Relaxed structures: amorphous SiO2/HfO2 with an oxide layer of 75% Gd and 25% Sc

Each slab has the added oxide between SiO2 below and HfO2 above. Learned potentials melted, quenched and relaxed it. DFT then relaxed only its middle, for up to 12 steps.

A slab (Gd6Hf24O108Sc2Si24), relaxed in r2SCAN:
164
Lattice="10.5 0 0 0 10.5 0 0 0 29" pbc="T T F"
O 5.556 5.339 5.228
O 2.915 6.08 5.254
O 4.749 7.971 5.348
O 3.831 10.454 5.267
O 6.627 9.704 5.371
O 1.243 9.675 5.502
Si 4.431 6.442 5.733
O 7.293 3.114 5.78
O 9.223 9.119 5.77
Si 5.069 9.499 5.807
O 1.045 4.351 5.888
O 0.517 7.113 5.887
Si 2.395 0.167 6.065
O 1.891 1.73 6.12
Si 1.555 5.878 6.144
O 9.864 2.401 6.191
Si 6.113 4.17 6.226
Si 0.204 8.68 6.278
Si 7.862 9.688 6.448
Si 0.844 2.901 6.625
O 4.822 3.277 6.698
Si 8.362 2.306 6.757
O 8.015 0.734 6.936
O 4.457 6.346 7.347
O 5.171 9.845 7.406
O 6.718 4.893 7.565
O 2.683 10.059 7.552
O 1.917 5.953 7.725
O 7.599 8.615 7.663
O 0.293 8.938 7.885
O 8.348 3.036 8.228
O 0.941 3.118 8.238
Si 4.509 2.993 8.278
Si 3.371 5.82 8.41
Si 4.021 10.445 8.387
O 3.85 1.557 8.477
Si 7.117 3.914 8.808
O 3.652 4.265 8.827
O 5.877 2.931 9.139
O 9.901 5.031 9.137
Si 7.824 8.586 9.295
O 8.35 7.081 9.444
Si 0.188 9.434 9.406
Si 0.471 3.917 9.595
O 0.846 0.33 9.72
O 9.083 9.546 9.796
O 4.006 9.915 9.845
O 3.447 6.514 9.893
O 7.521 4.724 10.126
Si 8.809 5.725 10.097
O 1.617 4.755 10.362
O 0.793 8.267 10.377
O 6.743 8.962 10.412
O 10.449 2.944 10.79
Gd 2.533 0.903 10.885
Si 2.651 5.723 11.104
O 9.422 5.912 11.562
Gd 5.037 9.423 11.745
Si 1.44 8.344 11.876
O 3.547 4.662 11.982
O 2.641 9.414 12
O 4.368 1.038 12.092
O 2.026 6.818 12.118
Si 0.198 2.451 12.351
Gd 8.547 9.896 12.395
O 1.821 2.186 12.521
O 5.791 3.192 12.483
O 9.766 1.18 12.599
O 6.732 0.575 12.661
O 5.625 5.971 12.715
Si 4.946 4.529 12.848
O 0.264 8.856 12.898
Si 5.558 1.638 12.997
Si 8.775 6 13.042
O 7.766 7.338 13.012
O 8.021 4.661 13.487
O 0.099 3.495 13.607
Si 6.276 7.106 13.709
O 5.442 8.449 13.659
Sc 2.333 3.486 14.139
O 9.919 6.407 14.07
O 4.384 4.24 14.339
O 5.08 1.602 14.57
O 8.779 9.891 14.603
Sc 8.83 3.338 14.733
Hf 0.247 9.47 14.884
O 6.487 6.511 15.204
O 1.695 4.891 15.405
O 1.644 0.243 15.544
O 7.218 2.54 15.591
O 1.06 7.908 15.672
Hf 0.167 6.196 15.835
O 2.995 2.651 15.869
Hf 5.389 3.35 15.992
Gd 3.943 0.414 16.157
O 8.955 4.787 16.16
O 9.75 1.874 16.412
Gd 7.898 0.443 16.479
Hf 7.47 6.145 16.818
O 9.988 9.842 16.84
O 4.238 4.834 16.998
O 9.191 7.214 17.113
O 5.705 9.828 17.112
Hf 2.309 4.094 17.199
Hf 0.881 0.796 17.384
O 4.998 2.034 17.424
O 6.616 4.489 17.524
O 0.554 5.152 17.572
O 1.205 2.628 18.035
Gd 9.322 3.39 18.003
O 2.724 10.411 18.035
O 6.303 7.044 18.219
O 7.707 1.871 18.509
Hf 9.701 8.69 18.5
Hf 4.809 5.62 18.744
O 1.511 7.79 18.707
O 7.9 9.409 18.663
O 2.768 5.246 18.947
Hf 5.948 9.042 18.882
Hf 5.938 2.129 19.218
O 0.416 10.28 19.192
Hf 0.87 5.846 19.399
O 4.317 7.8 19.606
Hf 2.346 9.234 19.565
O 5.146 0.343 19.736
O 5.092 3.923 19.744
O 10.145 4.264 19.819
O 9.916 7.252 19.853
O 0.994 2.215 21.404
O 6.244 2.215 21.402
O 0.996 5.715 21.406
O 6.245 5.716 21.403
O 0.998 9.21 21.408
O 6.246 9.213 21.404
O 3.718 2.223 21.597
O 8.967 2.214 21.596
O 3.716 5.725 21.599
O 8.968 5.718 21.6
O 3.718 9.22 21.599
O 8.97 9.214 21.599
Hf 4.833 0.471 21.885
Hf 10.084 0.465 21.886
Hf 4.833 3.974 21.885
Hf 10.083 3.966 21.886
Hf 4.835 7.472 21.888
Hf 10.087 7.466 21.891
Hf 2.247 2.221 22.988
Hf 7.495 2.214 22.986
Hf 2.247 5.722 22.991
Hf 7.498 5.715 22.988
Hf 2.25 9.219 22.992
Hf 7.499 9.214 22.988
O 0.952 0.471 23.361
O 3.394 0.472 23.41
O 6.2 0.469 23.36
O 8.643 0.465 23.41
O 0.951 3.971 23.361
O 3.394 3.973 23.412
O 6.201 3.969 23.36
O 8.643 3.963 23.409
O 0.956 7.466 23.367
O 3.399 7.473 23.418
O 6.206 7.467 23.362
O 8.648 7.467 23.416

A slab (Gd6Hf24O108Sc2Si24), relaxed in r2SCAN:
164
Lattice="10.5 0 0 0 10.5 0 0 0 29" pbc="T T F"
O 7.792 6.409 5.301
O 9.318 0.576 5.414
O 5.131 6.697 5.409
O 0.735 9.336 5.438
O 4.4 3.028 5.491
O 6.5 4.325 5.454
O 9.634 3.344 5.585
O 7.236 1.981 5.739
O 1.735 3.892 5.676
O 2.828 7.731 5.698
O 10.344 5.91 5.792
Si 6.416 5.857 5.875
Si 8.843 1.992 6.074
Si 5.953 2.95 6.056
O 9.013 8.357 6.054
Si 0.259 4.372 6.195
Si 9.833 9.723 6.151
Si 9.035 6.769 6.256
Si 2.049 9.017 6.296
Si 3.193 3.701 6.404
O 2.794 10.474 6.403
Si 3.943 6.858 6.511
O 3.531 5.275 6.885
O 3.059 2.506 7.526
O 6.294 5.914 7.505
O 9.304 1.963 7.643
O 5.747 2.725 7.644
O 4.352 7.884 7.748
Si 2.815 0.906 7.756
O 0.318 4.396 7.822
O 8.743 6.346 7.829
O 1.593 8.544 7.778
O 9.842 10.011 7.751
O 1.346 0.961 8.447
Si 10.226 0.905 8.477
O 3.918 0.04 8.641
Si 7.461 5.685 8.607
O 7.516 4.09 8.924
Si 4.114 8.922 9.044
Si 6.112 3.142 9.137
Si 0.739 4.962 9.292
O 0.84 6.589 9.346
Si 1.313 8.119 9.322
O 4.902 4.115 9.571
O 2.24 4.42 9.553
O 2.822 8.371 9.886
O 7.492 6.428 10.025
O 9.895 0.99 10.071
O 6.642 2.065 10.161
O 5.301 8.855 10.188
O 0.251 8.999 10.192
Si 3.545 4.133 10.447
O 10.213 4.435 10.424
Gd 8.554 2.923 10.769
Si 0.239 10.373 11.1
O 3.388 2.705 11.197
O 1.75 0.242 11.406
O 3.797 5.427 11.404
Si 7.637 6.256 11.649
Si 5.432 8.457 11.774
O 7.162 4.698 11.987
O 6.496 7.332 12.135
O 3.932 7.945 12.232
O 9.764 10.423 12.392
O 8.982 6.56 12.451
Si 3.418 6.405 12.643
Sc 3.061 10.011 12.698
O 9.171 2.557 12.765
Si 3.045 2.671 12.823
O 5.582 9.752 12.78
Gd 0.226 4.966 12.881
O 1.681 3.436 13.008
O 1.908 6.399 13.124
O 4.427 3.306 13.416
Si 9.192 1.095 13.451
O 7.667 0.594 13.729
O 3.072 1.257 13.659
Hf 5.946 4.625 13.692
O 4.419 6.004 13.877
O 1.878 9.159 13.879
Si 6.411 10.199 14.22
O 10.16 1.139 14.725
O 7.007 5.859 14.792
O 10.173 5.403 14.892
Gd 8.802 7.132 14.965
O 6.941 8.873 15.038
O 5.416 0.422 15.232
Hf 0.974 10.223 15.201
O 6.119 3.445 15.251
Sc 4.441 2.336 15.455
Gd 3.159 6.18 15.831
O 3.197 3.933 15.864
O 10.172 8.891 15.863
O 2.321 10.491 16.54
O 4.164 8.124 16.697
Gd 6.729 4.924 16.842
Gd 10.281 4.465 16.901
Hf 6.143 8.884 16.988
O 8.731 6.342 17.067
O 8.351 3.416 17.413
O 1.687 5.574 17.375
O 4.527 5.378 17.529
O 4.507 2.425 17.564
O 6.295 7.046 17.642
O 1.312 2.91 17.754
O 8.005 8.915 17.863
Hf 9.995 9.05 17.904
Hf 3.066 3.919 17.976
O 1.353 8.123 17.958
Hf 3.058 9.29 17.971
O 5.123 10.131 18.209
O 0.039 0.3 18.335
Hf 8.097 6.891 19.037
O 10.035 5.338 19.089
Hf 4.698 1.355 19.239
Hf 1.196 1.604 19.24
O 7.093 5.12 19.197
Hf 1.224 6.434 19.218
O 2.853 0.291 19.267
Hf 8.202 3.405 19.328
Hf 4.79 6.559 19.258
O 2.986 5.364 19.529
O 3.343 7.92 19.583
O 9.912 7.894 19.627
O 6.471 2.45 19.695
O 3.095 2.69 19.726
O 10.013 2.649 19.807
O 6.422 7.751 19.857
O 1.27 1.394 21.381
O 4.767 1.395 21.381
O 8.268 1.396 21.383
O 1.27 6.646 21.373
O 4.771 6.647 21.373
O 8.272 6.647 21.375
O 1.27 3.921 21.571
O 4.767 3.921 21.569
O 8.269 3.923 21.571
O 1.27 9.173 21.571
O 4.775 9.174 21.57
O 8.273 9.175 21.567
Hf 3.018 2.804 21.863
Hf 6.517 2.807 21.861
Hf 10.018 2.806 21.862
Hf 3.022 8.058 21.854
Hf 6.523 8.058 21.854
Hf 10.02 8.058 21.857
Hf 1.27 0.141 22.965
Hf 4.772 0.141 22.964
Hf 8.272 0.142 22.965
Hf 1.271 5.394 22.959
Hf 4.769 5.394 22.957
Hf 8.27 5.394 22.959
O 3.018 1.434 23.339
O 6.515 1.439 23.337
O 10.022 1.437 23.337
O 3.019 6.687 23.326
O 6.52 6.689 23.328
O 10.023 6.688 23.331
O 3.02 4.244 23.388
O 6.518 4.249 23.383
O 10.019 4.247 23.386
O 3.023 9.492 23.384
O 6.525 9.495 23.386
O 10.018 9.493 23.389

A slab (Gd6Hf24O108Sc2Si24), relaxed in r2SCAN:
164
Lattice="10.5 0 0 0 10.5 0 0 0 29" pbc="T T F"
O 3.676 7.601 5.178
O 3.082 10.198 5.312
O 5.307 5.463 5.393
O 2.122 2.226 5.475
O 2.661 4.949 5.468
O 0.123 4.007 5.67
O 5.762 9.239 5.685
Si 3.829 6.07 5.775
O 0.396 0.261 5.903
O 7.866 4.524 5.927
O 7.292 7.121 5.918
Si 4.127 9.036 5.857
O 8.884 2.026 6.028
Si 1.704 3.715 6.031
O 8.358 9.813 5.982
Si 1.979 0.696 6.051
Si 6.698 5.622 6.274
Si 9.169 3.607 6.352
Si 7.172 8.71 6.351
Si 9.377 0.523 6.48
O 3.804 6.419 7.358
O 4.008 9.13 7.474
O 2.336 0.606 7.645
O 1.901 3.538 7.634
O 6.119 5.39 7.826
O 9.402 3.874 7.937
O 7.287 8.563 7.985
O 9.405 0.626 8.107
O 8.967 6.445 8.221
Si 4.685 5.792 8.549
Si 3.455 10.267 8.469
Si 9.754 5.168 8.842
O 0.86 5.498 8.894
Si 8.414 7.812 8.895
O 4.608 0.813 8.992
Si 2.037 4.361 9.002
O 3.602 4.699 9.088
O 9.707 8.771 9.113
Si 9.372 10.311 9.488
O 2.748 9.546 9.725
O 4.997 6.601 9.901
O 7.91 10.237 10.211
O 1.498 3.479 10.275
O 9.568 4.721 10.391
O 7.852 7.383 10.368
Si 4.744 1.554 10.503
O 10.384 0.451 10.585
O 4.409 3.059 10.847
O 6.327 1.549 11.014
Si 0.283 3.958 11.221
O 2.539 6.631 11.209
Si 3.29 9.608 11.245
Si 4.104 6.9 11.253
O 3.872 0.585 11.503
O 4.404 8.486 11.499
Si 7.248 0.35 11.567
O 9.915 2.728 11.872
Si 7.98 6.777 11.865
Si 10.003 1.128 12.011
O 7.429 5.252 12.046
O 2.052 9.273 12.246
Gd 5.623 4.033 12.4
O 8.522 0.738 12.486
O 4.752 6.127 12.541
O 9.451 6.701 12.503
O 6.314 9.994 12.543
O 0.657 4.704 12.575
Gd 1.128 6.882 12.889
O 7.171 7.635 12.972
O 0.545 0.746 13.159
Gd 8.998 4.554 13.58
Si 1.509 10.003 13.603
Si 6.599 8.92 13.733
O 7.089 3.138 13.794
O 0.632 8.8 14.227
O 2.601 6.219 14.438
O 2.651 0.102 14.534
Hf 4.494 6.538 14.634
O 5.293 8.426 14.555
O 5.097 4.635 14.722
O 7.628 9.639 14.78
O 10.431 5.731 15.114
O 1.017 2.947 15.737
Hf 6.451 3.463 15.651
O 7.942 4.828 15.673
Gd 9.629 9.173 15.81
Sc 2.14 1.281 15.996
O 8.031 2.002 16.138
O 5.127 1.916 16.195
Gd 1.816 5.003 16.156
Gd 6.592 0.236 16.464
O 0.308 0.545 16.471
O 8.12 7.56 16.504
O 4.091 6.604 16.62
Hf 9.223 5.937 16.671
Hf 9.83 2.238 16.862
O 0.165 7.661 17.18
O 10.066 4.191 17.51
O 3.081 0.818 17.704
O 2.909 3.672 17.812
O 5.841 3.92 17.787
O 8.747 9.89 17.831
O 5.85 9.09 17.923
Hf 4.518 2.286 18.215
O 2.518 8.525 18.225
Hf 4.466 7.534 18.294
Sc 7.832 7.938 18.431
O 6.316 1.214 18.493
Si 1.099 7.706 18.498
O 1.505 6.117 18.63
O 9.326 2.03 18.829
O 8.897 6.082 18.776
O 6.291 6.71 18.823
Hf 2.626 10.289 19.43
Hf 9.539 0.118 19.527
Hf 9.45 4.252 19.462
Hf 2.559 4.649 19.524
Hf 5.916 4.889 19.52
O 4.06 6.016 19.534
O 0.897 0.626 19.623
Hf 5.849 10.216 19.656
O 0.481 8.531 19.788
O 4.208 0.957 19.867
O 4.335 3.554 20.012
O 4.274 8.882 20.03
O 0.79 3.763 20.096
O 7.612 3.816 20.076
O 7.722 9.263 20.074
O 2.481 4.851 21.684
O 5.983 4.854 21.686
O 9.472 4.852 21.687
O 2.479 10.1 21.679
O 5.979 10.102 21.674
O 9.47 10.101 21.676
O 2.483 2.322 21.872
O 5.98 2.325 21.878
O 9.478 2.326 21.875
O 2.482 7.572 21.875
O 5.985 7.572 21.878
O 9.481 7.572 21.875
Hf 0.732 3.439 22.164
Hf 4.232 3.439 22.166
Hf 7.729 3.442 22.169
Hf 0.731 8.687 22.161
Hf 4.234 8.686 22.159
Hf 7.731 8.688 22.159
Hf 2.481 0.85 23.262
Hf 5.98 0.848 23.262
Hf 9.477 0.851 23.261
Hf 2.482 6.102 23.267
Hf 5.983 6.101 23.272
Hf 9.481 6.102 23.271
O 0.733 4.805 23.639
O 4.232 4.804 23.641
O 7.729 4.805 23.649
O 0.724 10.055 23.632
O 4.233 10.052 23.632
O 7.726 10.055 23.633
O 0.732 1.995 23.685
O 4.229 1.994 23.692
O 7.729 1.997 23.692
O 0.732 7.248 23.69
O 4.232 7.247 23.689
O 7.734 7.25 23.694

A slab (Gd6Hf24O108Sc2Si24), relaxed in r2SCAN:
164
Lattice="10.5 0 0 0 10.5 0 0 0 29" pbc="T T F"
O 2.317 4.683 5.103
O 4.77 3.497 5.296
O 10.159 4.002 5.265
O 4.715 6.122 5.374
O 7.372 3.883 5.655
Si 3.841 4.795 5.695
O 1.594 2.268 5.877
Si 1.159 3.825 5.892
O 6.919 7.622 5.907
O 6.469 1.469 6.129
O 2.811 0.039 6.249
Si 6.066 3.047 6.179
Si 8.874 3.632 6.217
O 8.157 9.908 6.25
Si 5.41 7.195 6.384
O 8.982 2.022 6.51
O 4.389 8.449 6.452
O 9.612 7.793 6.664
Si 7.846 0.887 6.806
Si 8.081 8.376 6.791
Si 2.26 1.358 7.026
Si 3.17 9.232 7.143
O 3.602 4.779 7.294
O 1.856 8.238 7.309
O 1.033 4.197 7.478
O 8.996 4.578 7.54
O 3.384 2.216 7.838
O 5.712 3.369 7.751
Si 0.318 7.854 7.785
O 5.585 6.609 7.899
O 1.217 0.791 8.128
Si 4.162 3.597 8.237
O 7.768 0.681 8.392
Si 10.361 4.846 8.392
O 7.567 8.204 8.351
O 3.718 9.927 8.519
O 0.245 6.421 8.558
O 10.392 9.069 8.761
Si 6.677 6.996 9.036
Si 0.669 10.376 9.364
O 7.451 5.624 9.465
O 4.253 4.147 9.728
O 5.66 0.625 9.814
Si 7.154 1.194 9.788
O 9.69 4.223 9.836
O 7.356 2.829 9.858
Si 4.169 0.025 9.96
Si 8.034 4.271 10.138
O 1.654 4.79 10.105
O 10.25 0.96 10.185
O 5.965 7.581 10.356
O 1.648 9.771 10.463
O 3.405 1.322 10.616
Si 3.15 4.947 10.626
O 3.646 6.466 10.922
O 4.082 9.266 11.039
O 7.904 0.536 11.073
Si 4.659 7.719 11.312
Si 9.423 0.786 11.581
Gd 0.702 3.592 11.771
O 7.855 4.452 11.756
O 3.07 3.845 11.899
Si 3.459 2.216 12.027
O 9.617 2.155 12.425
Gd 2.045 9.883 12.55
O 10.043 10.163 12.599
O 2.097 1.664 12.736
O 4.883 2.045 12.69
O 10.223 5.136 12.88
Si 8.643 5.3 12.944
O 4.884 7.753 12.874
O 8.178 6.848 12.973
Sc 6.303 3.107 13.566
O 1.347 8.232 13.829
O 7.469 1.442 14.017
O 5.167 4.764 13.959
Gd 9.594 8.354 13.976
O 7.889 4.645 14.24
Gd 6.23 6.823 14.254
Sc 9.409 1.382 14.45
O 0.639 2.287 15.283
O 2.804 5.663 15.319
O 7.654 8.208 15.325
O 9.391 10.125 15.443
O 2.442 0.192 15.478
O 3.243 2.76 15.641
Hf 1.99 7.365 15.57
O 6.048 3.038 15.697
Hf 4.294 4.421 15.775
O 3.628 8.427 15.818
Si 2.061 1.726 15.876
O 10.362 7.426 16.03
Gd 6.789 0.926 16.058
O 8.668 2.466 16.199
Hf 7.628 4.247 16.241
O 6.061 5.74 16.257
O 4.894 0.166 16.51
Si 3.526 9.886 16.517
O 9.501 4.88 16.736
Hf 8.699 8.777 16.918
Hf 10.422 3.045 17.207
O 1.593 1.712 17.48
O 1.903 7.165 17.677
O 7.879 10.434 17.765
O 1.174 4.43 17.927
O 4.333 4.667 17.88
Hf 0.123 6.195 17.871
O 7.361 7.441 17.991
O 2.843 9.798 17.998
O 7.102 4.282 18.161
Hf 5.87 6.026 18.311
O 9.802 8.044 18.526
O 9.457 2.703 18.881
O 4.623 7.288 19.111
O 10.237 0.235 19.245
Hf 1.635 0.484 19.264
Gd 2.789 4.097 19.426
O 9.501 5.672 19.49
Hf 2.778 7.692 19.467
Hf 8.373 0.596 19.649
Hf 8.264 4.024 19.762
Hf 8.349 7.464 19.775
O 1.94 5.998 20.122
O 1.913 2.226 20.155
O 7.279 2.26 20.203
O 7.002 5.852 20.156
O 7.572 9.313 20.2
O 1.85 9.261 20.251
O 3.172 0.565 21.827
O 8.424 0.558 21.835
O 3.17 4.067 21.831
O 8.421 4.064 21.834
O 3.166 7.574 21.829
O 8.418 7.563 21.833
O 0.647 0.566 22.022
O 5.898 0.565 22.027
O 0.645 4.067 22.023
O 5.897 4.066 22.028
O 0.642 7.568 22.023
O 5.893 7.565 22.025
Hf 1.763 2.316 22.312
Hf 7.013 2.314 22.32
Hf 1.759 5.819 22.313
Hf 7.01 5.817 22.319
Hf 1.762 9.317 22.311
Hf 7.011 9.315 22.318
Hf 4.425 0.564 23.412
Hf 9.68 0.562 23.414
Hf 4.426 4.064 23.415
Hf 9.678 4.064 23.416
Hf 4.422 7.567 23.413
Hf 9.675 7.565 23.415
O 0.327 2.314 23.835
O 3.134 2.318 23.784
O 5.574 2.314 23.841
O 8.386 2.317 23.79
O 0.324 5.816 23.838
O 3.13 5.821 23.784
O 5.571 5.816 23.841
O 8.384 5.817 23.789
O 0.326 9.316 23.838
O 3.133 9.322 23.785
O 5.573 9.313 23.84
O 8.384 9.314 23.791

A slab (Gd6Hf24O108Sc2Si24), relaxed in r2SCAN:
164
Lattice="10.5 0 0 0 10.5 0 0 0 29" pbc="T T F"
O 1.498 8.148 5.196
O 4.139 8.991 5.326
O 9.318 9.075 5.298
O 3.448 6.298 5.616
O 6.758 9.815 5.566
Si 2.994 7.885 5.799
Si 0.307 8.926 5.987
O 0.81 10.486 6.091
Si 8.231 9.89 6.224
Si 5.265 9.789 6.252
O 5.073 0.924 6.426
O 8.931 0.849 6.616
O 4.364 3.748 6.657
O 0.397 2.699 6.869
Si 3.603 5.219 6.877
Si 0.012 1.104 6.979
Si 4.455 2.186 7.264
O 2.082 4.79 7.307
O 2.825 8.132 7.407
O 10.45 8.149 7.406
O 2.952 1.601 7.462
O 5.263 8.869 7.63
O 8.076 9.159 7.657
Si 1.056 3.74 7.977
O 4.382 6.175 7.985
O 8.307 6.559 8.077
Si 9.045 8.014 8.235
Si 4.171 7.804 8.265
O 0.596 0.721 8.477
O 5.297 2.321 8.663
Si 2.056 1.378 8.795
O 6.665 4.502 8.778
O 10.365 4.466 8.784
O 1.782 2.931 9.198
Si 7.526 5.771 9.216
Si 5.794 3.481 9.691
O 6.511 6.852 9.777
O 9.091 8.312 9.804
O 4.276 8.055 9.877
O 2.923 0.634 9.976
Si 9.857 4.407 10.325
O 8.545 5.337 10.375
O 4.709 4.281 10.62
O 6.79 2.774 10.703
Si 5.557 7.59 10.793
O 9.375 2.984 10.971
O 0.515 5.069 11.216
Si 8.369 8.638 11.203
O 6.611 8.813 11.299
Si 3.083 0.656 11.639
O 8.995 10.094 11.587
Si 7.939 2.945 11.806
O 5.081 6.562 11.947
O 1.685 1.418 11.986
Si 4.482 5.018 12.078
O 2.875 5.277 12.275
O 8.759 7.548 12.255
O 3.377 9.698 12.33
O 4.297 1.505 12.366
O 7.643 1.508 12.578
Si 1.315 5.056 12.583
Si 8.827 0.459 12.934
O 7.91 4.087 12.891
Gd 5.663 10.359 13.032
O 10.055 1.361 13.428
Si 1.074 1.924 13.373
O 1.111 3.605 13.399
O 5.032 4.281 13.399
O 0.812 6.19 13.657
O 0.674 9.227 14.007
O 8.109 10.002 14.037
Gd 2.648 8.283 14.114
O 5.067 8.432 14.118
Gd 9.528 7.815 14.186
O 7.455 7.003 14.602
O 1.865 1.37 14.652
Gd 4.256 2.575 14.8
Gd 7.182 4.753 14.779
O 5.908 0.869 14.978
Si 6.116 7.729 15.128
O 2.822 6.354 15.532
Gd 1.006 4.825 15.559
Sc 0.652 10.412 15.675
O 9.313 4.235 15.803
O 5.454 6.359 15.804
Hf 7.553 0.215 16.019
O 2.659 3.553 16.037
O 5.791 3.577 15.993
O 9.292 1.28 16.08
O 9.405 9.139 16.146
O 2.26 9.16 16.12
O 6.465 8.84 16.247
Si 4.024 6.24 16.572
Hf 9.154 2.891 17.294
O 7.268 1.891 17.461
O 4.035 7.488 17.639
O 4.165 5.026 17.713
O 1.169 5.119 17.729
O 0.642 2.526 17.781
O 4.141 2.304 17.869
O 0.715 10.282 17.87
Hf 5.883 3.39 18.01
O 7.689 4.408 17.982
O 7.645 10.019 18.001
Hf 2.428 3.464 18.079
Hf 9.458 8.91 18.119
O 4.176 9.989 18.086
Hf 2.394 8.889 18.172
O 0.553 7.72 18.31
Sc 5.871 8.802 18.279
O 8.296 7.361 18.388
O 9.241 2.049 19.301
Hf 4.138 0.939 19.447
Hf 0.603 1.072 19.417
Hf 7.649 5.839 19.404
Hf 0.876 6.084 19.423
Hf 7.568 0.911 19.475
Hf 4.213 6.195 19.501
O 5.933 7.195 19.465
O 2.369 2.064 19.612
O 5.928 2.06 19.631
O 2.569 7.343 19.65
O 5.818 4.711 19.814
O 2.515 4.761 19.864
O 9.532 5.19 19.901
O 9.471 10.032 19.895
O 2.355 10.082 19.886
O 5.949 10.043 19.951
O 0.696 0.734 21.548
O 4.181 0.727 21.542
O 7.701 0.729 21.547
O 0.698 5.984 21.543
O 4.198 5.98 21.546
O 7.679 5.983 21.548
O 0.692 3.461 21.745
O 4.19 3.451 21.729
O 7.686 3.457 21.735
O 0.696 8.707 21.735
O 4.194 8.703 21.737
O 7.698 8.707 21.745
Hf 2.444 4.574 22.026
Hf 5.936 4.576 22.03
Hf 9.439 4.572 22.028
Hf 2.445 9.824 22.028
Hf 5.944 9.818 22.027
Hf 9.448 9.825 22.034
Hf 0.692 1.988 23.131
Hf 4.188 1.987 23.124
Hf 7.689 1.99 23.126
Hf 0.696 7.24 23.126
Hf 4.193 7.236 23.13
Hf 7.693 7.236 23.132
O 2.44 0.696 23.503
O 5.939 0.696 23.49
O 9.446 0.698 23.505
O 2.446 5.947 23.497
O 5.939 5.944 23.508
O 9.441 5.947 23.494
O 2.446 3.138 23.554
O 5.936 3.136 23.554
O 9.434 3.137 23.553
O 2.443 8.389 23.556
O 5.943 8.386 23.557
O 9.448 8.386 23.557

A slab (Gd6Hf24O108Sc2Si24), relaxed in r2SCAN:
164
Lattice="10.5 0 0 0 10.5 0 0 0 29" pbc="T T F"
O 9.98 6.447 5.101
O 8.835 9.25 5.122
O 1.002 4.284 5.448
O 8.344 1.584 5.529
Si 9.176 7.733 5.74
O 8.813 4.104 5.843
O 4.013 0.08 5.903
O 3.7 4.014 5.865
Si 10.143 5.045 5.942
O 7.734 7.048 5.932
O 5.351 8.254 5.896
O 2.123 1.965 5.968
Si 8.335 0.041 6.051
O 6.27 3.27 6.113
Si 2.203 3.553 6.273
O 1.362 9.98 6.327
Si 7.845 2.907 6.364
O 6.756 10.362 6.39
O 5.545 5.747 6.483
Si 5.262 9.753 6.519
Si 2.582 0.539 6.556
Si 6.294 7.138 6.613
Si 5.084 4.227 6.681
O 10.095 8.07 7.037
O 9.394 0.018 7.306
Si 0.196 9.522 7.392
O 10.331 5.324 7.544
O 1.98 3.914 7.861
O 7.871 2.614 7.979
O 4.989 9.603 8.106
O 2.798 0.661 8.155
O 6.611 7.559 8.16
O 4.756 4.007 8.251
Si 0.583 4.335 8.591
O 10.26 2.956 8.764
O 0.914 9.46 8.841
Si 5.742 8.552 9.12
Si 8.769 2.731 9.31
Si 2.06 10.482 9.449
Si 4.589 4.096 9.815
O 4.619 7.7 9.943
O 0.79 5.059 10.02
O 6.69 9.261 10.164
O 8.698 1.442 10.283
O 1.398 1.143 10.382
O 8.45 3.878 10.393
O 5.902 4.85 10.408
O 3.309 4.893 10.369
O 4.554 2.607 10.512
O 3.032 9.659 10.461
O 2.17 7.206 10.781
Si 3.443 8.164 10.945
Si 1.978 5.595 10.985
Gd 8.318 10.054 11.158
O 10.088 9.072 11.831
Si 1.422 1.458 11.973
Si 6.038 5.05 11.99
Si 4.228 2.602 12.109
Sc 8.523 2.879 12.06
O 2.634 2.475 12.324
O 6.007 6.659 12.255
O 10.484 2.091 12.515
O 1.775 5.379 12.563
O 3.936 8.044 12.565
O 7.473 1.057 12.673
O 4.884 4.022 12.672
O 7.406 4.598 12.712
O 1.633 0.051 12.779
O 4.873 1.281 12.814
Si 0.453 9.448 13.103
Si 5.439 7.819 13.246
O 6.166 9.33 13.243
Si 6.144 0.491 13.416
O 0.913 8.166 13.985
O 10.023 10.321 14.199
O 8.664 3.181 14.332
Gd 2.211 6.315 14.434
Hf 10.185 1.807 14.621
Sc 7.737 5.358 14.647
O 5.889 7.125 14.691
O 6.262 0.808 15.017
O 1.37 2.61 15.006
O 4.084 9.071 15.322
O 3.624 4.743 15.675
Hf 7.266 2.405 15.765
O 6.64 4.319 15.882
O 8.899 6.202 15.955
Gd 10.313 8.841 15.986
O 8.978 1.533 16.206
O 1.161 5.287 16.209
Gd 6.183 8.917 16.212
O 1.705 10.394 16.165
Si 2.862 9.237 16.308
O 1.968 7.835 16.385
O 8.255 9.328 16.394
Hf 2.226 3.551 16.47
Gd 5.08 5.521 17.194
O 3.235 2.1 17.681
O 6.818 2.071 17.671
O 0.578 2.463 17.722
O 6.92 6.915 17.819
O 3.379 9.695 17.833
Hf 1.661 6.289 17.908
O 10.373 7.509 17.915
Hf 8.859 6.047 17.978
O 3.62 7.01 18.038
O 10.453 10.184 18.025
Gd 8.283 0.342 18.061
Hf 1.731 0.678 18.177
O 2.712 4.559 18.349
O 6.314 9.609 18.317
O 8.355 4.219 18.66
O 0.148 5.131 18.802
O 5.31 4.269 18.983
Hf 10.317 3.266 19.34
Hf 3.616 3.082 19.408
Hf 6.858 3.055 19.408
Hf 7.002 8.196 19.48
Hf 3.418 8.413 19.458
Hf 10.47 8.759 19.535
O 1.767 9.821 19.732
O 8.629 9.487 19.752
O 8.714 1.993 19.87
O 1.72 2.125 19.917
O 8.692 6.986 19.884
O 1.728 7.273 19.851
O 5.197 1.917 19.984
O 5.179 7.527 20.037
O 3.45 3.16 21.57
O 6.955 3.165 21.572
O 10.452 3.162 21.566
O 3.465 8.414 21.577
O 6.961 8.416 21.582
O 10.456 8.411 21.579
O 3.456 0.638 21.767
O 6.957 0.642 21.773
O 10.457 0.637 21.761
O 3.456 5.891 21.765
O 6.956 5.892 21.772
O 10.457 5.89 21.765
Hf 1.705 1.756 22.051
Hf 5.205 1.756 22.058
Hf 8.708 1.757 22.055
Hf 1.707 7.007 22.059
Hf 5.208 7.008 22.064
Hf 8.708 7.01 22.065
Hf 10.454 4.42 23.149
Hf 3.453 4.421 23.151
Hf 6.955 4.421 23.156
Hf 3.458 9.672 23.159
Hf 6.958 9.674 23.163
Hf 10.459 9.674 23.157
O 1.703 3.131 23.52
O 5.204 3.131 23.525
O 8.705 3.132 23.523
O 1.71 8.382 23.528
O 5.208 8.384 23.533
O 8.708 8.383 23.537
O 1.705 0.324 23.582
O 5.205 0.324 23.587
O 8.711 0.325 23.584
O 1.705 5.571 23.58
O 5.202 5.57 23.587
O 8.707 5.572 23.584
